Relaxed point defects in CaY2O4 (Fd-3m)

Each is one defect in a periodic cell, named by the atoms that it adds and removes. Nearby atoms may have rearranged, and its site needn't be the most stable one. Unless it was free, the lattice is the bulk crystal's, which may come from another functional.

One O vacancy (Ca8O31Y16, charge +2), loosely relaxed in r2SCAN:
55
Lattice="0 0 9.5997 0 -9.5997 0 9.5997 0 0" pbc="T T T"
Y 4.812 -9.59 0.005
Y 0.013 -4.788 0.007
O 7.149 -9.455 0.144
O 0.144 -2.453 0.144
O 4.915 -7.31 0.199
O 2.295 -4.679 0.199
Ca 0.726 -8.875 0.721
Ca 5.996 -3.607 1.182
O 4.918 -9.4 2.289
O 7.136 -7.316 2.287
O 0.204 -4.682 2.289
O 2.287 -2.46 2.284
Y 5.033 -7.165 2.431
Y 2.441 -4.564 2.433
Y 9.556 -2.414 2.416
Y 7.187 -0.045 2.417
O 4.634 -4.97 2.507
O 7.31 -2.29 2.519
O 9.449 -0.156 2.552
Ca 8.466 -5.978 3.62
Ca 3.625 -1.137 3.62
O 4.63 -7.092 4.624
O 2.507 -4.976 4.624
O 9.48 -2.264 4.681
O 7.335 -0.125 4.683
Y 0.009 -9.59 4.809
Y 4.813 -4.792 4.806
Y 7.197 -2.405 4.795
O 2.292 -9.4 4.912
O 0.199 -7.309 4.92
O 7.061 -4.692 4.904
O 4.909 -2.542 4.905
Y 2.436 -7.166 5.04
Ca 5.995 -8.41 5.994
Ca 1.191 -3.609 5.992
O 7.049 -2.554 7.04
O 0.142 -9.457 7.146
O 2.289 -7.312 7.142
O 4.908 -4.693 7.056
Y 9.561 -7.183 7.184
Y 7.193 -4.8 7.191
Y 4.801 -2.41 7.19
Y 2.417 -0.041 7.18
O 7.313 -7.077 7.312
O 9.476 -4.916 7.333
O 2.522 -2.286 7.309
O 4.686 -0.127 7.332
Ca 8.336 -1.265 8.335
Ca 3.625 -5.974 8.463
O 9.446 -7.046 9.443
O 2.554 -0.157 9.439
O 7.338 -4.918 9.471
O 4.688 -2.263 9.47
Y 7.183 -7.182 9.559
Y 2.42 -2.416 9.555

One O vacancy (Ca8O31Y16), loosely relaxed in r2SCAN:
55
Lattice="0 0 9.5997 0 -9.5997 0 9.5997 0 0" pbc="T T T"
Y 4.796 -9.597 0
Y 0.005 -4.807 0.002
O 7.08 -9.48 0.117
O 4.954 -7.327 0.131
O 2.276 -4.644 0.129
O 0.118 -2.523 0.118
Ca 1.182 -8.422 1.175
Ca 5.998 -3.602 1.191
O 4.955 -9.468 2.271
O 7.087 -7.323 2.275
O 0.131 -4.645 2.274
O 2.281 -2.514 2.27
Y 4.84 -7.202 2.395
Y 2.397 -4.758 2.395
Y 9.589 -2.391 2.389
Y 7.209 -0.009 2.391
O 4.663 -4.939 2.515
O 7.32 -2.279 2.518
O 9.471 -0.131 2.518
Ca 8.446 -6.008 3.592
Ca 3.593 -1.152 3.591
O 4.664 -7.082 4.657
O 2.518 -4.94 4.658
O 9.477 -2.271 4.667
O 7.326 -0.127 4.669
Y 0.004 -9.596 4.791
Y 2.398 -7.201 4.842
Y 4.798 -4.806 4.794
Y 7.198 -2.403 4.791
O 7.076 -4.681 4.914
O 4.916 -2.529 4.914
O 2.277 -9.467 4.953
O 0.132 -7.325 4.958
Ca 5.998 -8.406 5.995
Ca 1.195 -3.603 5.995
O 0.12 -9.481 7.075
O 2.28 -7.329 7.086
O 4.917 -4.685 7.069
O 7.068 -2.537 7.061
Y 9.589 -7.208 7.209
Y 7.198 -4.807 7.193
Y 4.795 -2.406 7.193
Y 2.396 -0.012 7.206
O 7.32 -7.081 7.319
O 9.476 -4.929 7.325
O 2.52 -2.283 7.317
O 4.675 -0.13 7.324
Ca 3.593 -6.008 8.446
Ca 8.388 -1.212 8.385
O 9.47 -7.078 9.467
O 7.326 -4.929 9.47
O 4.675 -2.273 9.469
O 2.52 -0.136 9.465
Y 7.207 -7.207 9.588
Y 2.394 -2.393 9.587

One O vacancy (Ca8O31Y16, charge +1, atomic moments summing to 0.4 μB), loosely relaxed in r2SCAN:
55
Lattice="0 0 9.5997 0 -9.5997 0 9.5997 0 0" pbc="T T T"
Y 4.786 -9.595 0.002
Y 0.008 -4.815 0.005
O 7.069 -9.476 0.12
O 0.12 -2.532 0.121
O 4.92 -7.317 0.164
O 2.287 -4.678 0.163
Ca 1.118 -8.485 1.112
Ca 5.997 -3.604 1.181
O 4.921 -9.435 2.282
O 7.092 -7.323 2.276
O 0.165 -4.679 2.284
O 2.281 -2.507 2.273
Y 4.924 -7.181 2.416
Y 2.421 -4.674 2.417
Y 9.57 -2.407 2.388
Y 7.194 -0.03 2.388
O 4.659 -4.945 2.518
O 7.314 -2.286 2.517
O 9.466 -0.137 2.504
Ca 8.434 -5.991 3.608
Ca 3.611 -1.166 3.608
O 4.659 -7.08 4.65
O 2.52 -4.948 4.651
O 9.481 -2.267 4.659
O 7.331 -0.124 4.659
Y 0.007 -9.593 4.782
Y 4.811 -4.793 4.806
Y 7.202 -2.399 4.798
O 2.286 -9.434 4.917
O 0.164 -7.315 4.923
Y 2.421 -7.181 4.924
O 7.074 -4.679 4.918
O 4.919 -2.53 4.919
Ca 5.997 -8.416 5.994
Ca 1.185 -3.605 5.993
O 0.122 -9.479 7.065
O 2.281 -7.325 7.091
O 4.92 -4.681 7.069
O 7.068 -2.535 7.063
Y 9.571 -7.211 7.193
Y 7.202 -4.8 7.198
Y 4.801 -2.401 7.198
Y 2.392 -0.031 7.19
O 7.315 -7.082 7.314
O 9.48 -4.939 7.33
O 2.517 -2.287 7.312
O 4.665 -0.125 7.328
Ca 3.611 -5.99 8.433
Ca 8.382 -1.217 8.38
O 9.466 -7.093 9.461
O 7.332 -4.938 9.474
O 4.665 -2.268 9.473
O 2.506 -0.139 9.458
Y 7.194 -7.208 9.569
Y 2.391 -2.407 9.567

Ca in place of one Y atom (Ca9O32Y15, charge +1), loosely relaxed in r2SCAN:
56
Lattice="0 0 9.5997 0 -9.5997 0 9.5997 0 0" pbc="T T T"
Y 4.784 -9.55 0.042
Y 2.436 -2.399 0.045
O 7.08 -9.478 0.079
O 0.143 -2.54 0.111
O 4.958 -7.261 0.236
O 2.325 -4.683 0.207
Ca 1.242 -8.361 1.213
Ca 6.121 -3.518 1.16
O 7.155 -7.383 2.231
O 0.117 -4.694 2.225
O 4.967 -9.435 2.325
O 2.303 -2.569 2.324
Y 0.008 -2.37 2.383
O 7.367 -2.22 2.447
Y 7.25 -0.001 2.351
Y 4.908 -7.238 2.54
O 2.638 -7.006 2.532
Y 2.237 -4.807 2.479
O 9.523 -0.125 2.524
O 5.57 -4.896 2.961
Ca 8.44 -6.085 3.48
Ca 3.588 -1.166 3.634
O 6.642 -4.706 4.033
O 9.365 -2.34 4.644
O 7.277 -0.165 4.632
O 4.608 -7.15 4.743
O 2.335 -4.965 4.679
Y 7.06 -2.362 4.695
Y 2.378 -7.241 4.82
Y 9.561 -0.049 4.817
O 0.072 -7.378 4.904
O 2.215 -9.51 4.963
O 4.857 -2.45 4.994
Ca 4.549 -4.798 5.051
Ca 5.968 -8.433 6.014
Ca 1.139 -3.555 6.019
O 7.072 -2.595 6.964
O 0.083 -9.483 7.077
O 2.224 -7.326 7.091
Y 9.558 -7.204 7.166
Y 4.782 -2.361 7.224
Y 2.365 -0.001 7.239
O 7.278 -7.032 7.3
O 9.392 -4.919 7.278
O 4.918 -4.635 7.266
Y 7.117 -4.794 7.361
O 2.51 -2.277 7.379
O 4.643 -0.092 7.389
Ca 8.392 -1.24 8.359
Ca 3.583 -6.047 8.46
O 9.495 -7.062 9.456
O 7.374 -4.909 9.479
Y 0.068 -4.801 9.534
O 4.7 -2.222 9.528
O 2.523 -0.12 9.521
Y 7.22 -7.233 9.592

Ca in place of one Y atom (Ca9O32Y15, charge +3), loosely relaxed in r2SCAN:
56
Lattice="0 0 9.5997 0 -9.5997 0 9.5997 0 0" pbc="T T T"
Y 4.79 -9.559 0.035
Y 2.43 -2.401 0.05
O 7.078 -9.483 0.08
O 0.147 -2.541 0.122
O 4.953 -7.277 0.241
O 2.321 -4.686 0.208
Ca 6.118 -3.498 1.147
Ca 1.231 -8.365 1.212
O 7.139 -7.39 2.237
O 0.126 -4.693 2.232
O 4.977 -9.451 2.32
O 2.306 -2.577 2.318
Y 7.266 -0.003 2.339
Y 0.015 -2.379 2.393
Y 4.891 -7.264 2.533
O 2.631 -7.013 2.536
Y 2.245 -4.812 2.474
O 7.363 -2.224 2.471
O 9.521 -0.128 2.532
O 5.59 -4.92 2.947
Ca 8.463 -6.103 3.47
Ca 3.592 -1.182 3.623
O 6.627 -4.691 3.957
O 7.279 -0.149 4.635
O 4.608 -7.128 4.739
O 2.34 -4.964 4.682
Y 7.067 -2.337 4.721
O 9.356 -2.326 4.655
Y 2.368 -7.238 4.819
Y 9.566 -0.041 4.818
O 0.083 -7.375 4.903
O 2.225 -9.509 4.963
O 4.866 -2.462 4.988
Ca 4.547 -4.794 5.055
Ca 5.962 -8.414 6.026
Ca 1.124 -3.552 6.031
O 7.068 -2.589 6.974
O 0.091 -9.476 7.074
O 2.229 -7.329 7.09
Y 9.552 -7.196 7.167
Y 4.785 -2.363 7.229
Y 2.36 0 7.243
O 7.278 -7.026 7.306
O 9.384 -4.917 7.285
O 4.92 -4.633 7.255
Y 7.121 -4.787 7.367
O 2.509 -2.274 7.38
O 4.637 -0.092 7.386
Ca 8.406 -1.239 8.358
Ca 3.594 -6.049 8.457
O 9.486 -7.06 9.461
O 7.363 -4.912 9.488
Y 0.049 -4.8 9.543
O 4.695 -2.224 9.52
O 2.526 -0.123 9.519
Y 7.218 -7.222 9.589

Ca in place of one Y atom (Ca9O32Y15, charge +2, atomic moments summing to 0.9 μB), loosely relaxed in r2SCAN:
56
Lattice="0 0 9.5997 0 -9.5997 0 9.5997 0 0" pbc="T T T"
Y 4.783 -9.557 0.035
O 7.075 -9.487 0.087
O 0.138 -2.542 0.128
Y 2.425 -2.397 0.053
O 4.948 -7.271 0.24
O 2.322 -4.685 0.214
Ca 6.115 -3.497 1.14
Ca 1.229 -8.367 1.216
O 7.137 -7.389 2.242
O 0.115 -4.697 2.237
O 4.964 -9.454 2.324
O 2.298 -2.574 2.328
Y 7.254 -0.005 2.345
Y 0.006 -2.378 2.399
Y 4.888 -7.278 2.527
O 2.629 -7.01 2.539
Y 2.232 -4.807 2.479
O 7.352 -2.233 2.477
O 9.514 -0.131 2.532
O 5.554 -4.9 2.948
Ca 8.462 -6.112 3.471
Ca 3.584 -1.178 3.64
O 6.609 -4.708 3.963
O 7.278 -0.146 4.641
O 4.61 -7.123 4.734
O 2.326 -4.97 4.683
Y 7.057 -2.32 4.731
O 9.352 -2.334 4.658
Y 2.372 -7.247 4.824
Y 9.57 -0.047 4.823
O 0.079 -7.376 4.908
O 2.22 -9.51 4.968
O 4.861 -2.461 4.995
Ca 4.528 -4.786 5.065
Ca 5.955 -8.418 6.024
Ca 1.122 -3.555 6.03
O 7.062 -2.591 6.982
O 0.086 -9.478 7.082
O 2.224 -7.328 7.094
Y 9.55 -7.201 7.173
Y 4.773 -2.359 7.231
Y 2.361 -0.005 7.243
O 7.272 -7.027 7.307
O 9.383 -4.919 7.29
O 4.916 -4.634 7.264
Y 7.115 -4.788 7.379
O 2.499 -2.28 7.384
O 4.637 -0.091 7.387
Ca 8.399 -1.238 8.365
Ca 3.586 -6.048 8.462
O 9.482 -7.063 9.464
O 7.364 -4.915 9.496
Y 0.056 -4.801 9.545
O 4.69 -2.224 9.527
O 2.517 -0.121 9.523
Y 7.212 -7.235 9.595

Ca in place of one Y atom (Ca17O64Y31, charge -1), loosely relaxed in r2SCAN:
112
Lattice="9.5997 -9.5997 0 9.5997 0 9.5997 0 -9.5997 9.5997" pbc="T T T"
O 7.076 -7.323 2.276
O 2.277 -2.524 2.276
Y 9.6 -12.001 2.404
Y 7.199 -9.6 2.404
Y 4.805 -7.201 2.399
Y 2.399 -4.795 2.399
O 9.474 -9.726 2.52
O 4.673 -4.927 2.527
Ca 8.41 -5.998 3.603
Ca 3.603 -1.19 3.603
O 9.482 -11.867 4.668
O 7.332 -9.717 4.668
O 4.673 -7.073 4.672
O 2.527 -4.927 4.673
Y 9.6 -9.6 4.799
Y 2.399 -7.201 4.805
Y 4.8 -4.8 4.8
O 11.868 -9.483 4.931
O 9.718 -7.333 4.932
O 7.073 -4.673 4.927
O 4.928 -2.528 4.927
Ca 10.789 -13.202 5.997
Ca 5.997 -8.41 5.997
O 7.076 -12.124 7.075
O 9.726 -9.473 7.079
O 2.277 -7.323 7.076
O 11.87 -7.33 7.089
O 4.927 -4.673 7.072
O 7.072 -2.528 7.072
Y 9.6 -16.795 7.198
Y 14.395 -11.999 7.201
Y 2.404 -9.6 7.198
Y 12.001 -9.6 7.196
Y 9.601 -7.198 7.196
Y 7.201 -4.805 7.201
O 9.483 -14.531 7.332
O 12.124 -11.877 7.323
O 4.668 -9.717 7.332
O 14.275 -9.73 7.329
O 7.324 -7.076 7.323
O 9.47 -4.925 7.329
Ca 8.397 -10.804 8.396
Ca 3.603 -5.997 8.41
Ca 13.207 -5.993 8.401
Ca 8.399 -1.202 8.398
O 9.473 -16.679 9.473
O 7.333 -14.532 9.482
O 4.668 -11.867 9.482
O 14.274 -11.871 9.469
O 2.52 -9.726 9.473
O 12.125 -9.724 9.476
O 9.476 -7.074 9.475
O 7.329 -4.925 9.469
Y 7.199 -16.796 9.599
Y 9.6 -14.4 9.6
Y 2.404 -12.001 9.599
Y 12.002 -12.004 9.6
Y 4.8 -9.6 9.6
Y 14.4 -9.6 9.599
Y 7.196 -7.199 9.6
Y 9.6 -4.8 9.599
O 11.868 -14.268 9.717
O 9.727 -12.121 9.727
O 7.08 -9.474 9.726
O 16.674 -9.476 9.723
O 4.932 -7.333 9.717
O 14.526 -7.33 9.73
O 11.871 -4.674 9.73
O 9.725 -2.526 9.724
Ca 10.804 -17.995 10.803
Ca 5.997 -13.202 10.789
Ca 15.593 -13.207 10.799
Ca 10.801 -8.399 10.801
O 9.717 -14.268 11.867
O 11.87 -12.11 11.87
O 4.932 -9.483 11.867
O 14.525 -9.47 11.87
O 7.09 -7.33 11.869
O 9.731 -4.674 11.87
Y 14.41 -16.779 12.021
O 14.258 -14.543 12.04
Y 12.022 -14.39 12.021
Y 9.601 -12.004 12.001
Y 7.196 -9.6 12.001
O 12.125 -16.675 12.125
O 7.324 -11.877 12.123
O 16.93 -11.87 12.11
O 9.476 -9.724 12.125
O 12.128 -7.072 12.128
Ca 13.207 -10.799 13.206
Ca 8.401 -5.993 13.206
O 14.257 -16.759 14.257
O 12.041 -14.543 14.258
O 9.469 -11.87 14.274
O 7.329 -9.73 14.274
Y 12.021 -16.779 14.409
Ca 14.399 -14.4 14.4
Y 7.201 -11.999 14.394
Y 16.778 -12.021 14.39
Y 9.6 -9.6 14.4
O 16.76 -14.257 14.541
O 14.543 -12.04 14.542
O 11.871 -9.47 14.525
O 9.731 -7.329 14.525
Ca 15.593 -18 15.593
Ca 10.799 -13.206 15.593
O 9.724 -9.476 16.674
Y 16.778 -14.409 16.777
O 14.542 -14.257 16.759
Y 14.391 -12.021 16.778
O 16.93 -16.689 16.929
O 12.111 -11.869 16.93

One interstitial Ca atom (Ca9O32Y16, charge +2), loosely relaxed in r2SCAN:
57
Lattice="0 0 9.5997 0 -9.5997 0 9.5997 0 0" pbc="T T T"
O 7.016 -9.398 0.141
O 4.884 -7.155 0.126
O 2.402 -4.633 0.131
O 0.082 -2.513 0.142
Ca 4.935 -4.347 0.17
Ca 1.16 -8.361 1.202
Ca 6.993 -4.355 2.237
O 4.892 -9.397 2.258
O 7.035 -7.153 2.274
O 9.521 -4.632 2.274
O 2.235 -2.511 2.259
Y 7.154 -9.567 2.404
Y 4.743 -7.183 2.418
Y 2.31 -4.756 2.44
Y 0.013 -2.29 2.422
O 2.468 -7.003 2.52
O 4.694 -4.86 2.472
O 9.426 -0.054 2.541
O 7.356 -2.214 2.601
Ca 3.611 -1.206 3.549
Ca 8.507 -6.186 3.747
O 4.638 -7.005 4.693
O 2.485 -4.92 4.673
O 9.446 -2.257 4.691
O 7.296 -0.056 4.672
Y 2.383 -7.246 4.775
Y 4.717 -4.759 4.845
O 7.028 -4.634 4.756
Y 9.588 -0.02 4.832
O 2.262 -9.5 4.894
O 4.894 -2.516 4.924
Y 7.177 -2.29 4.857
O 0.151 -7.389 4.995
Ca 5.96 -8.358 5.999
Ca 1.158 -3.573 6.002
O 2.166 -7.388 7.007
O 0.059 -9.499 7.106
O 7.015 -2.513 7.077
Y 4.736 -2.289 7.143
Y 9.533 -7.244 7.226
Y 7.196 -4.76 7.151
O 4.885 -4.63 7.246
Y 2.331 -0.022 7.168
O 7.278 -7.005 7.307
O 9.426 -4.918 7.328
O 2.471 -2.26 7.311
O 4.618 -0.053 7.324
Ca 3.414 -6.185 8.255
Ca 8.309 -1.204 8.45
O 4.56 -2.212 9.398
O 9.453 -7.005 9.481
O 7.232 -4.858 9.531
O 2.486 -0.056 9.458
Y 4.755 -9.566 9.595
Y 7.179 -7.184 9.58
Y 0.011 -4.758 9.561
Y 2.302 -2.292 9.577

One interstitial Ca atom (Ca9O32Y16, atomic moments summing to 1.2 μB), relaxed in r2SCAN:
57
Lattice="0 0 9.5997 0 -9.5997 0 9.5997 0 0" pbc="T T T"
Y 4.796 -9.591 0
Y 7.21 -7.195 0.007
O 4.868 -7.204 0.065
O 2.4 -4.714 0.079
O 7.074 -9.442 0.154
O 0.121 -2.527 0.165
Ca 1.205 -8.387 1.152
Ca 6.293 -3.313 1.493
O 4.934 -9.434 2.262
O 7.07 -7.273 2.273
O 0.118 -4.621 2.268
O 2.325 -2.526 2.264
Y 7.238 -9.507 2.446
Y 4.796 -7.194 2.399
O 4.722 -4.863 2.408
Y 2.38 -4.799 2.403
Y 0.093 -2.342 2.449
O 2.52 -7.066 2.477
O 9.515 -0.071 2.527
O 7.478 -2.109 2.684
Ca 8.389 -5.946 3.593
Ca 3.638 -1.207 3.585
O 4.655 -7.053 4.642
Y 2.351 -7.241 4.712
O 2.515 -4.953 4.655
O 9.516 -2.26 4.72
O 7.311 -0.075 4.719
Y 9.594 -9.592 4.797
Y 4.795 -4.793 4.798
O 2.278 -9.513 4.879
O 0.073 -7.326 4.88
O 7.076 -4.633 4.942
Y 7.24 -2.346 4.888
O 4.933 -2.535 4.954
Ca 5.951 -8.378 6.014
Ca 1.202 -3.641 6.003
O 2.114 -7.482 6.915
O 0.078 -9.516 7.069
O 7.069 -2.517 7.122
Y 9.499 -7.244 7.151
Y 7.209 -4.785 7.195
O 4.87 -4.727 7.198
Y 4.794 -2.394 7.195
Y 2.352 -0.085 7.15
O 7.267 -7.056 7.332
O 9.472 -4.964 7.328
O 2.52 -2.317 7.323
O 4.658 -0.153 7.339
Ca 3.298 -6.285 8.114
Ca 8.387 -1.199 8.446
O 9.469 -7.058 9.434
O 2.517 -0.144 9.443
O 7.192 -4.874 9.519
O 4.723 -2.392 9.531
Ca 4.797 -4.79 9.594
Y 9.596 -4.791 9.597
Y 2.382 -2.393 9.591

One interstitial Ca atom (Ca9O32Y16, charge +1, atomic moments summing to 0.7 μB), loosely relaxed in r2SCAN:
57
Lattice="0 0 9.5997 0 -9.5997 0 9.5997 0 0" pbc="T T T"
O 7.014 -9.399 0.143
O 4.876 -7.162 0.116
O 2.409 -4.616 0.111
O 0.078 -2.508 0.141
Ca 4.933 -4.355 0.172
Ca 1.159 -8.359 1.201
Ca 6.987 -4.356 2.232
O 4.895 -9.397 2.256
O 7.041 -7.161 2.285
O 9.516 -4.615 2.291
O 2.239 -2.505 2.261
Y 7.161 -9.565 2.409
Y 4.741 -7.177 2.417
Y 2.328 -4.757 2.429
Y 0.011 -2.302 2.427
O 2.468 -7.012 2.514
O 4.692 -4.872 2.469
O 9.431 -0.055 2.541
O 7.349 -2.2 2.598
Ca 3.611 -1.204 3.547
Ca 8.517 -6.154 3.754
O 4.644 -7.015 4.69
O 2.463 -4.949 4.698
O 7.049 -4.617 4.749
O 9.451 -2.25 4.695
O 7.294 -0.057 4.68
Y 2.382 -7.234 4.776
Y 4.732 -4.762 4.834
Y 9.587 -0.018 4.832
O 2.262 -9.502 4.891
O 4.893 -2.511 4.919
Y 7.182 -2.303 4.858
O 0.145 -7.395 4.99
Ca 5.959 -8.355 6.002
Ca 1.159 -3.593 5.999
O 2.171 -7.394 7.011
O 0.056 -9.504 7.107
O 7.016 -2.507 7.085
Y 4.731 -2.302 7.145
Y 9.536 -7.234 7.225
Y 7.189 -4.758 7.168
O 4.87 -4.616 7.249
Y 2.329 -0.019 7.166
O 7.276 -7.012 7.31
O 9.458 -4.947 7.302
O 2.465 -2.252 7.304
O 4.617 -0.055 7.319
Ca 3.404 -6.154 8.244
Ca 8.307 -1.204 8.454
O 4.564 -2.2 9.403
O 9.45 -7.013 9.485
O 7.23 -4.874 9.534
O 2.48 -0.057 9.457
Y 4.75 -9.566 9.59
Y 7.178 -7.181 9.583
Y 9.592 -4.759 9.571
Y 2.305 -2.303 9.573

One interstitial Y atom (Ca8O32Y17, charge +3), loosely relaxed in r2SCAN:
57
Lattice="0 0 9.5997 0 -9.5997 0 9.5997 0 0" pbc="T T T"
Y 4.826 -0.063 0.021
O 4.887 -7.059 0.109
O 2.423 -4.645 0.113
O 0.096 -2.488 0.147
O 7.039 -9.389 0.156
Ca 1.051 -8.467 1.383
O 4.885 -9.401 2.245
O 7.057 -7.16 2.248
O 9.503 -4.614 2.241
Ca 6.858 -4.261 2.178
O 2.213 -2.471 2.239
O 4.648 -4.862 2.291
Y 4.768 -7.178 2.428
O 2.477 -6.989 2.413
Y 2.325 -4.719 2.444
Y 7.137 -9.551 2.456
Y 9.583 -2.32 2.468
O 7.333 -2.176 2.617
O 9.371 -0.098 2.62
Ca 3.601 -1.2 3.556
Ca 8.487 -6.126 3.719
O 2.489 -4.899 4.64
O 4.643 -6.99 4.652
O 6.99 -4.623 4.74
O 9.443 -2.264 4.724
O 7.273 -0.037 4.715
Y 2.39 -7.203 4.799
O 2.263 -9.459 4.881
Y 4.699 -4.771 4.928
O 4.879 -2.525 4.918
Y 7.171 -2.277 4.858
Y 9.569 -0.018 4.877
O 0.155 -7.362 4.958
Ca 5.931 -8.307 6.045
Ca 1.2 -3.571 6.035
O 2.189 -7.36 7.029
O 0.087 -9.468 7.125
Y 7.247 -4.74 7.094
O 7.042 -2.493 7.072
Y 4.766 -2.262 7.12
Y 2.362 -0.005 7.125
Y 9.54 -7.213 7.178
O 4.967 -4.563 7.222
O 7.309 -6.989 7.326
O 9.442 -4.891 7.343
O 2.489 -2.218 7.341
O 4.652 -0.062 7.376
Ca 8.33 -1.187 8.427
Ca 2.675 -6.928 9.113
O 4.567 -2.374 9.41
O 2.533 -9.487 9.471
O 0.031 -6.984 9.474
O 7.12 -4.867 9.499
Y 4.772 -4.619 9.475
Y 7.216 -7.195 9.576
Y 9.564 -4.709 9.566
Y 2.292 -2.244 9.587

One interstitial Y atom (Ca8O32Y17, charge +1), relaxed in r2SCAN:
57
Lattice="0 0 9.5997 0 -9.5997 0 9.5997 0 0" pbc="T T T"
O 9.575 -7.022 0.05
Y 4.911 -0.032 0.013
O 7.168 -9.417 0.116
O 4.975 -7.359 0.109
O 2.37 -4.668 0.099
O 0.213 -2.476 0.142
Ca 1.517 -8.518 0.96
Ca 6.129 -3.604 1.251
O 0.245 -4.671 2.224
O 4.992 -9.422 2.287
O 2.331 -2.475 2.264
Y 7.257 -9.579 2.39
O 7.195 -7.264 2.363
Y 4.854 -7.167 2.383
Y 2.544 -4.722 2.364
Y 0.08 -2.414 2.392
O 9.559 -9.354 2.513
O 2.429 -7.021 2.498
O 4.757 -4.911 2.531
O 7.443 -2.192 2.531
Y 9.512 -6.841 2.559
Ca 3.672 -1.164 3.594
Ca 7.438 -6.736 4.648
O 9.552 -2.192 4.631
O 7.398 -9.577 4.689
O 4.899 -7.014 4.7
O 2.603 -4.903 4.659
Y 0.094 -9.579 4.82
Y 2.492 -7.152 4.82
Y 4.834 -4.709 4.83
Y 7.275 -2.357 4.812
O 2.364 -9.416 4.897
O 0.12 -7.265 4.876
O 5.01 -2.453 4.932
O 7.091 -4.574 5.003
Ca 1.234 -3.605 5.942
Ca 5.929 -8.54 6.151
O 0.204 -9.423 7.088
O 2.375 -7.359 7.101
O 4.991 -4.653 7.097
O 7.152 -2.454 7.08
Y 0.098 -7.17 7.223
O 7.382 -7.015 7.178
Y 4.86 -2.424 7.226
Y 2.475 -0.033 7.156
O 9.55 -4.913 7.308
Y 7.255 -4.71 7.258
O 2.586 -2.315 7.286
O 4.71 -0.2 7.377
Ca 3.689 -5.998 8.39
Ca 8.485 -1.155 8.409
O 2.686 -0.238 9.382
O 7.417 -4.905 9.49
Y 0.109 -4.724 9.524
O 4.782 -2.314 9.502
Y 7.258 -7.155 9.584
Y 2.513 -2.439 9.558

One interstitial Y atom (Ca8O32Y17, charge -1, atomic moments summing to 1.5 μB), loosely relaxed in r2SCAN:
57
Lattice="0 0 9.5997 0 -9.5997 0 9.5997 0 0" pbc="T T T"
O 4.872 -7.252 0.019
Y 7.196 -7.193 0.001
O 2.339 -4.718 0.015
O 7.084 -9.474 0.185
O 0.111 -2.506 0.186
Ca 1.194 -8.393 1.148
Ca 6.315 -3.277 1.477
O 4.954 -9.44 2.274
O 7.077 -7.26 2.272
O 0.142 -4.623 2.278
O 2.326 -2.509 2.272
Y 4.789 -7.153 2.356
Y 2.437 -4.799 2.35
Y 7.231 -9.488 2.465
O 2.507 -7.08 2.463
O 4.789 -4.801 2.453
Y 0.101 -2.351 2.465
O 9.518 -0.068 2.535
O 7.496 -2.091 2.711
Ca 8.385 -5.928 3.591
Ca 3.654 -1.204 3.59
O 4.636 -7.072 4.633
O 2.505 -4.952 4.629
Y 2.355 -7.234 4.691
O 9.524 -2.264 4.735
O 7.319 -0.063 4.736
Y 9.594 -9.592 4.799
Y 4.795 -4.793 4.8
O 2.268 -9.524 4.862
O 0.067 -7.32 4.863
Y 7.235 -2.352 4.908
O 7.085 -4.633 4.967
O 4.952 -2.513 4.965
Ca 5.936 -8.379 6.009
Ca 1.204 -3.658 6.006
O 2.094 -7.496 6.887
O 0.072 -9.518 7.063
Y 9.489 -7.235 7.133
O 4.798 -4.785 7.145
O 7.081 -2.503 7.135
Y 2.358 -0.1 7.133
Y 7.151 -4.783 7.246
Y 4.799 -2.432 7.242
O 7.265 -7.072 7.325
O 9.446 -4.961 7.32
O 2.511 -2.328 7.326
O 4.635 -0.145 7.324
Ca 3.275 -6.312 8.124
Ca 8.396 -1.192 8.45
O 9.479 -7.078 9.411
O 2.506 -0.112 9.413
Y 4.795 -9.594 9.599
O 7.251 -4.869 9.582
Y 4.795 -4.793 9.598
Y 9.595 -4.792 9.599
Y 2.394 -2.395 9.597
O 4.719 -2.336 9.58

One interstitial Y atom (Ca8O32Y17, charge -3), loosely relaxed in r2SCAN:
57
Lattice="0 0 9.5997 0 -9.5997 0 9.5997 0 0" pbc="T T T"
Y 4.796 -9.595 -0.001
O 4.811 -7.268 0.012
Y 7.138 -7.138 -0.001
O 2.328 -4.776 0.015
O 7.093 -9.443 0.168
O 0.14 -2.498 0.174
Ca 1.204 -8.384 1.127
Ca 6.311 -3.286 1.505
O 4.959 -9.433 2.289
O 7.086 -7.257 2.291
Y 4.795 -7.134 2.342
Y 2.451 -4.792 2.344
O 0.141 -4.618 2.294
O 2.324 -2.497 2.294
Y 7.231 -9.484 2.44
Y 0.104 -2.35 2.441
O 2.503 -7.083 2.464
O 4.779 -4.805 2.473
O 9.527 -0.06 2.531
O 7.506 -2.081 2.711
Ca 8.386 -5.92 3.59
Ca 3.665 -1.204 3.587
O 4.63 -7.083 4.643
O 2.496 -4.961 4.648
Y 2.357 -7.235 4.69
O 9.528 -2.26 4.731
O 7.321 -0.057 4.736
Y 9.593 -9.593 4.8
Y 4.794 -4.793 4.799
O 2.266 -9.53 4.859
O 0.062 -7.324 4.869
O 7.092 -4.625 4.95
Y 7.233 -2.352 4.908
O 4.96 -2.503 4.955
Ca 5.925 -8.383 6.011
Ca 1.204 -3.664 6.009
O 2.083 -7.505 6.887
O 0.061 -9.524 7.069
O 4.81 -4.78 7.126
O 7.084 -2.501 7.134
Y 9.485 -7.233 7.16
Y 2.355 -0.102 7.154
O 7.266 -7.087 7.303
O 9.448 -4.966 7.302
Y 7.138 -4.792 7.256
Y 4.794 -2.451 7.255
O 2.503 -2.328 7.309
O 4.627 -0.151 7.308
Ca 3.282 -6.303 8.092
Ca 8.385 -1.203 8.47
O 9.448 -7.088 9.427
O 2.497 -0.141 9.427
Y 4.796 -4.793 9.598
O 7.266 -4.809 9.584
Y 9.597 -4.793 9.597
Y 2.451 -2.448 9.599
O 4.777 -2.321 9.585
